Relaxed structures from a DFT study of one Ni atom on free-standing graphene with a single C vacancy, at 2% biaxial tension

They can include metastable forms and reference structures, such as a clean host or a free molecule. Learned potentials proposed many of the starting structures, and made any amorphous part.

A slab (C71Ni, net moment 2 μB), relaxed in r2SCAN+rVV10:
72
Lattice="15.0231 0 0 -7.5115 13.0104 0 0 0 14" pbc="T T F"
C 5.022 0.003 6.512
C 7.51 0.002 6.505
C 9.997 0.003 6.515
C 5.015 1.449 6.512
C 7.51 1.447 6.504
C 10.004 1.449 6.514
C 3.761 2.173 6.523
C 6.26 2.172 6.505
C 8.759 2.172 6.506
C 11.258 2.173 6.525
C -1.263 3.643 6.536
C 1.259 3.643 6.536
C 3.761 3.622 6.514
C 6.26 3.616 6.503
C 8.759 3.616 6.504
C 11.259 3.622 6.515
C 5.009 4.339 6.505
C 7.51 4.338 6.502
C 10.01 4.339 6.506
C -0.002 4.352 6.532
C 2.511 4.351 6.515
C 12.507 4.351 6.516
C -2.508 5.79 6.509
C -0.002 5.793 6.516
C 2.504 5.79 6.509
C 5.006 5.783 6.503
C 7.51 5.78 6.502
C 10.013 5.783 6.504
C -1.254 6.51 6.512
C 1.25 6.511 6.512
C 3.755 6.505 6.505
C 6.258 6.502 6.503
C 8.761 6.502 6.503
C 11.265 6.505 6.505
C -3.752 7.946 6.506
C 3.749 7.946 6.507
C 6.255 7.942 6.51
C 8.764 7.942 6.51
C -1.252 7.952 6.51
C 1.249 7.952 6.511
C -2.502 8.672 6.509
C -0.002 8.674 6.511
C 2.498 8.672 6.51
C 4.999 8.66 6.512
C 7.51 8.666 6.52
C 10.02 8.659 6.51
C -4.99 10.098 6.53
C -2.497 10.115 6.511
C -0.002 10.118 6.51
C 2.493 10.115 6.514
C 4.986 10.098 6.532
C -3.745 10.835 6.526
C -1.25 10.841 6.509
C 1.246 10.841 6.51
C 3.741 10.835 6.529
C -3.728 12.282 6.531
C -1.247 12.287 6.506
C 1.243 12.287 6.508
C 3.725 12.282 6.534
C 2.537 0.003 6.578
C 12.482 0.003 6.578
C 2.522 1.458 6.556
C 12.497 1.458 6.557
C 1.27 2.199 6.58
C 13.749 2.198 6.58
C 7.51 10.097 6.553
C 6.242 10.811 6.577
C 8.777 10.811 6.576
C -0.002 1.587 6.683
C -6.139 12.218 6.684
C 6.136 12.218 6.68
Ni 15.02 0 7.498
